Relaxed structures from a DFT study of the aqueous cleavage of the Si-N bond of SiF3-N(SiH3)2 (a cluster model of silicon nitride) by water (helped by H2PO4⁻); 3 further explicit waters

They can include metastable forms and fragments. Learned potentials proposed many of the starting structures.

The reactants' complex (3 F, 16 H, 1 N, 8 O, 1 P and 3 Si atoms, charge -1, singlet), relaxed in B3LYP-D4 in a continuum of water:
32
pbc="F F F"
F -2.531 -1.244 -1.179
Si -1.685 -0.73 -2.423
F -2.582 -1.167 -3.686
F -0.418 -1.676 -2.616
N -1.467 0.936 -2.511
Si -1.533 2.041 -1.13
Si -1.201 1.719 -4.072
O -1.147 -1.089 2.085
O -0.162 -0.308 -0.231
P 1.44 -0.202 -0.163
O 1.932 0.297 -1.478
O 1.934 -1.721 -0.001
O 1.813 0.577 1.083
O 1.171 -2.624 2.435
O -0.132 1.373 2.804
O 2.728 -0.606 3.326
H -2.333 1.466 -0.033
H -0.196 2.469 -0.675
H -2.23 3.247 -1.653
H -2.47 2.232 -4.64
H -0.272 2.851 -3.853
H -0.602 0.729 -4.997
H -0.889 -0.248 2.532
H -0.435 -1.723 2.323
H 2.478 -0.14 2.484
H 1.667 -2.141 0.862
H 1.347 -3.52 2.758
H 1.787 -2.017 2.924
H -0.591 -0.622 0.627
H 0.296 1.462 3.669
H 0.603 1.151 2.176
H 3.68 -0.771 3.254

The products' complex (3 F, 16 H, 1 N, 8 O, 1 P and 3 Si atoms, charge -1, singlet), relaxed in B3LYP-D4 in a continuum of water:
32
pbc="F F F"
F 1.313 -0.512 -2.394
Si -0.238 0.189 -2.706
F -1.747 0.92 -3.007
F 0.458 1.669 -2.601
N 0.37 1.212 1.038
Si -1.034 2.236 1.152
Si 2.036 1.716 1.15
O -0.24 -0.593 -4.172
O 0.002 -2.555 0.023
P 1.519 -2.64 0.426
O 1.609 -2.566 1.989
O 2.181 -1.287 -0.069
O 2.182 -3.868 -0.069
O -3.384 -0.308 -0.571
O -0.794 -0.499 -1.287
O 0.212 -0.725 3.142
H -0.731 3.315 2.12
H -2.185 1.437 1.64
H -1.416 2.844 -0.148
H 2.812 0.823 2.043
H 2.034 3.081 1.732
H 2.697 1.755 -0.176
H -1.03 -0.42 -4.704
H 1.92 -0.999 -0.984
H 1.051 -1.843 2.444
H 0.223 0.435 0.382
H -3.816 0.487 -0.924
H -3.432 -0.199 0.393
H -1.755 -0.371 -1.072
H -0.302 -1.73 -0.497
H 0.196 0.004 2.471
H -0.713 -1.005 3.233

An intermediate (3 F, 16 H, 1 N, 8 O, 1 P and 3 Si atoms, charge -1, singlet), relaxed in B3LYP-D4 in a continuum of water:
32
pbc="F F F"
F 1.885 1.26 0.563
Si 0.2 1.129 0.511
F 0.067 2.143 1.874
F 0.115 2.476 -0.54
N 0.379 -0.426 1.761
Si 0.921 0.018 3.417
Si -1.057 -1.512 1.717
O 2.416 -2.17 0.671
O 1.653 -1.869 -1.932
P 0.727 -0.712 -2.095
O 1.41 0.348 -3.051
O 0.309 -0.026 -0.802
O -0.62 -1.165 -2.788
O -1.527 0.881 0.486
O -2.615 0.207 -1.846
O -0.077 2.502 -3.206
H 2.084 0.919 3.363
H 1.324 -1.249 4.076
H -0.214 0.597 4.161
H -0.621 -2.747 2.422
H -1.429 -1.878 0.343
H -2.161 -0.921 2.497
H 2.208 -3.075 0.944
H 2.167 -2.126 -0.286
H 1.157 -1 1.362
H -2.247 0.506 -0.964
H -0.133 2.582 -2.227
H -2.009 1.469 1.083
H -2.757 1.021 -2.353
H -1.429 -0.631 -2.473
H 0.852 1.179 -3.197
H -0.974 2.269 -3.493

An intermediate (3 F, 16 H, 1 N, 8 O, 1 P and 3 Si atoms, charge -1, singlet), relaxed in B3LYP-D4 in a continuum of water:
32
pbc="F F F"
F -2.194 1.571 1.559
Si -1.63 1.275 -0.016
F -2.928 2.064 -0.631
F -1.124 0.984 -1.679
N -0.147 2.17 0.27
Si 0.721 2.839 -1.102
Si 0.171 2.774 1.889
O -1.766 -0.362 0.257
O -0.594 -2.399 -1.348
P 0.624 -2.121 -2.311
O 0.178 -0.813 -3.075
O 1.868 -1.799 -1.411
O 0.945 -3.193 -3.277
O -0.233 -3.83 0.745
O 1.649 -0.318 0.671
O -0.284 -1.541 2.197
H 1.525 1.819 -1.815
H 1.66 3.86 -0.573
H -0.178 3.519 -2.064
H 1.548 3.33 1.884
H 0.142 1.686 2.891
H -0.746 3.862 2.305
H -0.959 -1.067 1.65
H -1.446 -0.963 -0.445
H -0.274 -0.122 -2.526
H 1.737 -1.19 -0.595
H 0.645 -4.241 0.772
H -0.418 -3.023 -0.55
H 1.144 0.491 0.458
H 1.078 -0.784 1.327
H -0.505 -1.37 3.125
H -0.208 -3.104 1.418

An intermediate (3 F, 16 H, 1 N, 8 O, 1 P and 3 Si atoms, charge -1, singlet), relaxed in B3LYP-D4 in a continuum of water:
32
pbc="F F F"
F 0.399 -0.229 2.324
Si -0.243 1.036 1.35
F -0.948 2.326 0.441
F -0.641 1.839 2.717
N 1.276 1.255 0.544
Si 2.67 0.34 1.082
Si 1.417 2.447 -0.732
O -0.136 -2.894 1.519
O -1.445 -0.017 0.826
P -2.078 -0.699 -0.429
O -1.265 -0.232 -1.682
O -3.505 -0.081 -0.613
O -2.155 -2.173 -0.252
O 1.557 -3.393 -0.563
O -3.486 2.508 -0.498
O 0.962 -1.356 -2.221
H 3.832 0.789 0.274
H 2.529 -1.117 0.874
H 3.004 0.599 2.504
H 1.242 3.838 -0.246
H 2.794 2.347 -1.278
H 0.485 2.205 -1.857
H -0.916 -2.717 0.944
H 0.097 -2.013 1.868
H 1.203 -2.101 -1.604
H -3.553 0.936 -0.58
H 0.979 -3.253 0.233
H 1.262 -4.234 -0.943
H -4.102 2.861 0.163
H -2.593 2.609 -0.104
H 1.715 -0.745 -2.204
H -0.356 -0.684 -1.856

An intermediate (3 F, 16 H, 1 N, 8 O, 1 P and 3 Si atoms, charge -1, singlet), relaxed in B3LYP-D4 in a continuum of water:
32
pbc="F F F"
F -1.393 -1.686 0.36
Si -0.862 -0.31 -0.563
F -0.488 -1.385 -1.845
F -2.452 -0.128 -1.103
N -0.304 1.18 -1.41
Si 1.385 1.459 -1.635
Si -1.485 2.247 -2.076
O 0.647 1.943 2.212
O 0.577 -2.205 1.969
P 1.585 -1.226 1.22
O 2.664 -2.126 0.508
O 0.78 -0.53 0.114
O 2.248 -0.315 2.191
O 1.626 -3.084 -1.691
O -1.326 0.696 0.968
O -2.492 -0.553 3.002
H 2.11 1.909 -0.416
H 2.116 0.289 -2.186
H 1.547 2.554 -2.632
H -2.518 2.666 -1.095
H -0.808 3.493 -2.531
H -2.199 1.705 -3.266
H -0.292 -2.236 1.498
H 1.065 2.606 1.641
H 2.322 -2.549 -0.35
H 2.193 -2.932 -2.463
H 0.862 -2.474 -1.809
H 1.305 1.208 2.268
H -2.7 -1.47 2.762
H -0.578 1.216 1.394
H -1.789 0.203 1.706
H -3.344 -0.164 3.258

An intermediate (3 F, 16 H, 1 N, 8 O, 1 P and 3 Si atoms, charge -1, singlet), relaxed in B3LYP-D4 in a continuum of water:
32
pbc="F F F"
F -1.649 0.239 2.582
Si -1.466 -0.693 1.254
F -1.465 -2.312 1.457
F -3.106 -0.688 0.975
N 0.479 -0.772 1.766
Si 0.84 -1.979 3.068
Si 1.199 0.854 2.109
O 1.933 -1.954 -0.447
O 0.631 2.759 -2.168
P 1.27 1.325 -2.477
O 0.347 0.676 -3.613
O 1.169 0.475 -1.22
O 2.626 1.541 -3.057
O -2.014 -0.262 -2.78
O -1.124 -0.021 -0.194
O -1.684 2.638 -0.844
H 0.928 -3.315 2.454
H -0.218 -1.892 4.091
H 2.147 -1.599 3.655
H 1.08 1.058 3.568
H 0.463 1.893 1.371
H 2.621 0.803 1.713
H 0.97 -1.173 0.933
H 1.382 -2.625 -0.878
H -0.537 0.319 -3.301
H -0.189 0.153 -0.553
H -2.151 -1.185 -3.043
H 1.733 -1.109 -0.924
H -1.664 1.698 -0.561
H -1.858 -0.289 -1.808
H -2.445 2.706 -1.441
H -0.247 2.733 -1.684

An intermediate (3 F, 16 H, 1 N, 8 O, 1 P and 3 Si atoms, charge -1, singlet), relaxed in B3LYP-D4 in a continuum of water:
32
pbc="F F F"
F -1.984 1.254 1.668
Si -1.548 1.199 0.037
F -2.943 1.941 -0.367
F -1.213 1.008 -1.637
N -0.084 2.107 0.298
Si 0.784 2.755 -1.09
Si 0.259 2.698 1.922
O -1.551 -0.511 0.159
O -0.581 -2.216 -1.342
P 0.46 -2.026 -2.444
O 0.037 -0.728 -3.289
O 1.853 -1.669 -1.76
O 0.669 -3.144 -3.401
O 0.153 -3.563 0.949
O 1.7 -0.473 0.596
O -1.239 -1.732 2.343
H 1.477 1.689 -1.85
H 1.811 3.691 -0.573
H -0.106 3.513 -2
H 1.556 3.414 1.861
H 0.408 1.581 2.883
H -0.764 3.65 2.414
H -1.481 -0.953 1.101
H -1.133 -1.188 -0.555
H -0.378 -0.027 -2.739
H 1.783 -1.189 -0.879
H 1.119 -3.533 1.025
H -0.049 -3.142 0.078
H 1.162 0.336 0.509
H 1.163 -1.063 1.152
H -0.681 -1.226 2.955
H -0.657 -2.452 1.977
